Relaxed surfaces of Nd3Ag4Sn4 (Immm)

Miller indices refer to the conventional cell with roughly a = 4.7 Å, b = 7.4 Å, c = 15.6 Å. A slab's termination, or an adsorbate's site, needn't be the most stable one. Unless it was free, the lattice is the bulk crystal's, which may come from another functional.

A (011) slab (8 Ag, 6 Nd and 8 Sn atoms), relaxed in r2SCAN:
22
Lattice="4.666 0 0 2.333 8.597 0 0 0 27.1258" pbc="T T F"
Sn 2.333 1.981 7.912
Nd 2.333 8.364 7.953
Ag 2.333 4.662 8.26
Sn 4.666 6.236 8.76
Ag 2.333 0.261 10.104
Nd 4.666 3.145 10.058
Ag 2.333 6.268 10.48
Sn 4.666 0.203 11.663
Sn 2.333 4.137 12.262
Ag 2.333 1.41 12.701
Nd 4.666 6.573 12.691
Nd 4.666 2.946 14.434
Ag 2.333 8.109 14.425
Sn 2.333 5.382 14.863
Sn 2.333 0.719 15.463
Ag 2.333 3.251 16.646
Ag 4.666 0.661 17.022
Nd 4.666 6.374 17.068
Sn 4.666 3.283 18.365
Ag 2.333 4.857 18.866
Nd 2.333 1.156 19.173
Sn 2.333 7.538 19.214

A (011) slab with Cl added as an adsorbate (16 Ag, 1 Cl, 12 Nd and 16 Sn atoms), relaxed in r2SCAN with the first 22 atoms held:
45
Lattice="2.333 8.597 0 -9.3319 0 0 0 0 27.1258" pbc="T T F"
Sn -6.999 1.981 6.662
Sn -2.333 1.981 6.662
Nd -6.999 8.364 6.703
Nd -2.333 8.364 6.703
Ag -6.999 4.662 7.01
Ag -2.333 4.662 7.01
Sn -4.666 6.236 7.51
Sn 0 6.236 7.51
Nd -4.666 3.145 8.808
Nd 0 3.145 8.808
Ag -6.999 0.261 8.854
Ag -2.333 0.261 8.854
Ag -6.999 6.268 9.23
Ag -2.333 6.268 9.23
Sn -4.666 0.203 10.413
Sn 0 0.203 10.413
Sn -6.999 4.137 11.012
Sn -2.333 4.137 11.012
Nd -4.666 6.573 11.441
Nd 0 6.573 11.441
Ag -6.999 1.41 11.451
Ag -2.333 1.41 11.451
Nd -4.67 2.933 13.089
Nd 0.002 2.955 13.165
Ag -7.024 8.071 13.195
Ag -2.306 8.072 13.232
Sn -2.348 5.341 13.622
Sn -7 5.338 13.661
Sn -6.992 0.644 14.172
Sn -2.335 0.75 14.19
Ag -6.801 3.117 15.411
Ag -2.548 3.239 15.468
Ag 0.014 0.739 15.733
Nd -0.073 6.464 15.74
Ag -4.673 0.895 15.804
Nd -4.625 6.352 15.815
Sn -0.015 3.359 16.73
Sn -4.658 3.267 17.425
Ag -7.043 4.755 17.564
Ag -2.301 4.957 17.624
Sn -7.015 7.423 17.697
Sn -2.345 7.694 17.933
Nd -7.236 1.209 18.191
Nd -2.122 1.228 18.186
Cl -0.011 1.688 20.041

A (011) slab with Cl added as an adsorbate (16 Ag, 1 Cl, 12 Nd and 16 Sn atoms), relaxed in r2SCAN with the first 22 atoms held:
45
Lattice="2.333 8.597 0 -9.3319 0 0 0 0 27.1258" pbc="T T F"
Sn -6.999 1.981 6.662
Sn -2.333 1.981 6.662
Nd -6.999 8.364 6.703
Nd -2.333 8.364 6.703
Ag -6.999 4.662 7.01
Ag -2.333 4.662 7.01
Sn -4.666 6.236 7.51
Sn 0 6.236 7.51
Nd -4.666 3.145 8.808
Nd 0 3.145 8.808
Ag -6.999 0.261 8.854
Ag -2.333 0.261 8.854
Ag -6.999 6.268 9.23
Ag -2.333 6.268 9.23
Sn -4.666 0.203 10.413
Sn 0 0.203 10.413
Sn -6.999 4.137 11.012
Sn -2.333 4.137 11.012
Nd -4.666 6.573 11.441
Nd 0 6.573 11.441
Ag -6.999 1.41 11.451
Ag -2.333 1.41 11.451
Nd -4.658 2.943 13.17
Nd -0.015 2.95 13.167
Ag -7.026 8.119 13.167
Ag -2.316 8.12 13.163
Sn -7.007 5.401 13.616
Sn -2.335 5.395 13.599
Sn -7.004 0.69 14.215
Sn -2.337 0.765 14.242
Ag -6.996 3.238 15.332
Ag -2.339 3.341 15.449
Ag -4.662 0.553 15.79
Ag -0.01 0.591 15.781
Nd -4.627 6.32 15.837
Nd -0.044 6.354 15.83
Sn 0.029 3.237 16.95
Sn -4.699 3.223 16.967
Ag -7.005 4.819 17.583
Nd -6.997 1.101 17.925
Ag -2.331 4.732 17.883
Sn -6.992 7.492 17.96
Sn -2.339 7.474 17.993
Nd -2.341 1.221 18.136
Cl -2.319 2.922 20.139

A (011) slab (16 Ag, 12 Nd and 16 Sn atoms), relaxed in r2SCAN with the first 22 atoms held:
44
Lattice="2.333 8.597 0 -9.3319 0 0 0 0 27.1258" pbc="T T F"
Sn -6.999 1.981 6.662
Sn -2.333 1.981 6.662
Nd -6.999 8.364 6.703
Nd -2.333 8.364 6.703
Ag -6.999 4.662 7.01
Ag -2.333 4.662 7.01
Sn -4.666 6.236 7.51
Sn 0 6.236 7.51
Nd -4.666 3.145 8.808
Nd 0 3.145 8.808
Ag -6.999 0.261 8.854
Ag -2.333 0.261 8.854
Ag -6.999 6.268 9.23
Ag -2.333 6.268 9.23
Sn -4.666 0.203 10.413
Sn 0 0.203 10.413
Sn -6.999 4.137 11.012
Sn -2.333 4.137 11.012
Nd -4.666 6.573 11.441
Nd 0 6.573 11.441
Ag -6.999 1.41 11.451
Ag -2.333 1.41 11.451
Nd -4.669 2.951 13.178
Nd -0.003 2.953 13.182
Ag -7.002 8.103 13.176
Ag -2.337 8.104 13.175
Sn -7.002 5.377 13.614
Sn -2.337 5.378 13.615
Sn -7.002 0.714 14.202
Sn -2.335 0.713 14.201
Ag -6.999 3.243 15.393
Ag -2.337 3.241 15.393
Ag -4.668 0.663 15.764
Ag -0.003 0.659 15.766
Nd -4.671 6.367 15.799
Nd -0.002 6.367 15.799
Sn -4.668 3.268 17.104
Sn -0.001 3.268 17.099
Ag -7.001 4.842 17.614
Ag -2.336 4.841 17.613
Nd -7.002 1.132 17.923
Nd -2.338 1.134 17.923
Sn -6.996 7.525 17.945
Sn -2.327 7.525 17.94
